Relaxed structures from a DFT study of the gas-phase reaction CoCp(CO)2 + SiH(NH2)3 → CoH(CO)2 + Si(NH2)3(cyclo[CHCHCHCHCH]); second reactant: a molecular model of a hydride on nitride, surface modeled: silicon nitride

They can include metastable forms and fragments. Learned potentials proposed many of the starting structures.

The products' complex (7 C, 1 Co, 12 H, 3 N, 2 O and 1 Si atoms, singlet), relaxed in ωB97X-D3(BJ):
26
pbc="F F F"
Co -1.368 -0.169 0.981
C 0.513 -0.105 -1.515
H 0.728 0.296 -2.518
C -0.96 -0.28 -1.224
H -1.718 0.364 -1.67
C -1.171 -1.578 -0.747
H -2.133 -2.09 -0.707
C 0.12 -2.284 -0.76
H 0.259 -3.315 -0.427
C 1.085 -1.468 -1.237
H 2.143 -1.722 -1.341
C -3.005 0.33 0.814
O -4.091 0.701 0.706
C -1.552 -1.403 2.276
O -1.713 -2.161 3.122
N 0.658 0.17 1.263
H 0.755 0.704 2.118
H 1.131 -0.719 1.379
Si 1.181 1.044 -0.191
H -1.639 1.325 1.222
N 2.865 1.225 -0.427
H 3.415 1.885 0.098
H 3.429 0.523 -0.875
N 0.563 2.62 -0.011
H 0.904 3.364 -0.598
H -0.398 2.745 0.27

The products' complex (7 C, 1 Co, 12 H, 3 N, 2 O and 1 Si atoms, singlet), relaxed in ωB97X-V:
26
pbc="F F F"
Co -1.335 -0.189 0.913
C 0.494 -0.104 -1.503
H 0.656 0.273 -2.527
C -0.978 -0.271 -1.136
H -1.737 0.29 -1.689
C -1.166 -1.585 -0.628
H -2.112 -2.134 -0.67
C 0.131 -2.288 -0.715
H 0.292 -3.322 -0.396
C 1.071 -1.473 -1.24
H 2.124 -1.734 -1.394
C -2.946 0.385 0.675
O -4.004 0.809 0.52
C -1.581 -1.368 2.271
O -1.778 -2.125 3.105
N 0.659 0.143 1.238
H 0.765 0.652 2.11
H 1.141 -0.747 1.323
Si 1.18 1.055 -0.201
H -1.593 1.225 1.413
N 2.863 1.26 -0.427
H 3.407 1.925 0.1
H 3.436 0.58 -0.9
N 0.546 2.622 0.017
H 0.88 3.383 -0.556
H -0.417 2.736 0.297
